Relaxed structures: Fm-3m Au(111) on P4/mmm NbRu(101)

10 cells of Au(111) on 5 of NbRu(101), with [21-3] along [12-1]; the film is strained by −0.9% and −4.6% in the plane and +3.6% along its normal. The learned potential PET-MAD placed the film on the substrate, for up to three pairs of terminations. DFT then relaxed up to 6 Å on each side of the interface, with the rest of the substrate held and the rest of the film rigid, and the same atoms of each slab alone.

The strained slab of Fm-3m Au(111) alone (Au50), relaxed in r2SCAN+rVV10:
50
Lattice="-6.0773 4.559 0 -3.0387 -9.118 0 0 0 23.04" pbc="T T F"
Au -3.116 -7.104 6.574
Au -5.851 -6.192 6.574
Au -3.724 -4.368 6.575
Au -6.459 -3.457 6.574
Au -1.597 -2.545 6.574
Au -4.332 -1.633 6.574
Au -7.066 -0.721 6.574
Au -2.205 0.191 6.574
Au -4.939 1.102 6.573
Au -5.547 3.838 6.573
Au -3.631 -8.653 9.074
Au -4.238 -5.917 9.074
Au -6.973 -5.005 9.074
Au -2.111 -4.094 9.074
Au -4.846 -3.182 9.074
Au -7.58 -2.27 9.074
Au -2.719 -1.358 9.074
Au -5.453 -0.446 9.074
Au -3.327 1.377 9.074
Au -6.061 2.289 9.074
Au -4.749 -7.468 11.524
Au -2.622 -5.645 11.524
Au -5.357 -4.733 11.524
Au -8.092 -3.821 11.524
Au -3.23 -2.909 11.524
Au -5.965 -1.997 11.524
Au -1.103 -1.086 11.524
Au -3.837 -0.174 11.524
Au -6.572 0.738 11.524
Au -4.445 2.562 11.524
Au -3.126 -7.168 13.989
Au -5.861 -6.256 13.989
Au -3.734 -4.433 13.989
Au -6.469 -3.521 13.989
Au -1.607 -2.609 13.989
Au -4.342 -1.697 13.989
Au -7.077 -0.785 13.989
Au -2.215 0.126 13.989
Au -4.949 1.038 13.989
Au -5.557 3.774 13.989
Au -4.241 -5.955 16.52
Au -6.975 -5.043 16.52
Au -2.114 -4.132 16.52
Au -4.848 -3.22 16.52
Au -7.583 -2.308 16.52
Au -2.721 -1.396 16.52
Au -5.456 -0.484 16.52
Au -0.594 0.427 16.52
Au -3.329 1.339 16.52
Au -6.064 2.251 16.52
